Relaxed crystal structures

N2S4O2 (P-1), relaxed in r2SCAN+rVV10:
{"group": "P-1", "cell": {"a": 4.067, "b": 7.715, "c": 10.22, "alpha": 111.4, "beta": 92.95, "gamma": 101.88}, "sites": [["N", "2i", 0.1452, 0.1796, 0.221], ["N", "2i", 0.2207, 0.8501, 0.3714], ["S", "2i", -0.0065, 0.7925, 0.2144], ["S", "2i", 0.1185, 0.7515, 0.4749], ["S", "2i", 0.2711, 0.9783, 0.1396], ["S", "2i", 0.2596, 0.3605, 0.1887], ["O", "2i", 0.1952, 0.4018, 0.5716], ["O", "2i", 0.4854, 0.3512, 0.0801]]}

Zn5OS4 (I-4), relaxed in r2SCAN+rVV10:
{"group": "I-4", "cell": {"a": 8.215, "c": 5.191}, "sites": [["O", "2a", 0, 0, 0], ["Zn", "2c", 0, 0.5, 0.25], ["Zn", "8g", 0.1809, -0.0886, 0.217], ["S", "8g", 0.2077, 0.3978, -0.0007]]}

Mg5OS4 (P3m1), relaxed in r2SCAN+rVV10:
{"group": "P3m1", "cell": {"a": 3.616, "c": 14.793}, "sites": [["O", "1a", 0, 0, 0], ["Mg", "1a", 0, 0, 0.1254], ["S", "1b", "1/3", "2/3", 0.2146], ["Mg", "1c", "2/3", "1/3", 0.3279], ["S", "1a", 0, 0, 0.4199], ["Mg", "1b", "1/3", "2/3", 0.5332], ["S", "1c", "2/3", "1/3", 0.6251], ["Mg", "1a", 0, 0, 0.7385], ["S", "1b", "1/3", "2/3", 0.8301], ["Mg", "1c", "2/3", "1/3", 0.9425]]}

Mg5OS4 (R-3m), relaxed in r2SCAN+rVV10:
{"group": "R-3m", "cell": {"a": 3.543, "c": 43.4}, "sites": [["O", "3a", 0, 0, 0], ["Mg", "3b", 0, 0, 0.5], ["Mg", "6c", 0, 0, 0.0964], ["Mg", "6c", 0, 0, 0.3068], ["S", "6c", 0, 0, 0.2018], ["S", "6c", 0, 0, 0.3947]]}

TiOS (P213), relaxed in r2SCAN+rVV10:
{"group": "P2_13", "cell": {"a": 5.398}, "sites": [["Ti", "4a", 0.0726, 0.0726, 0.0726], ["S", "4a", 0.3309, 0.3309, 0.3309], ["O", "4a", 0.6532, 0.6532, 0.6532]]}
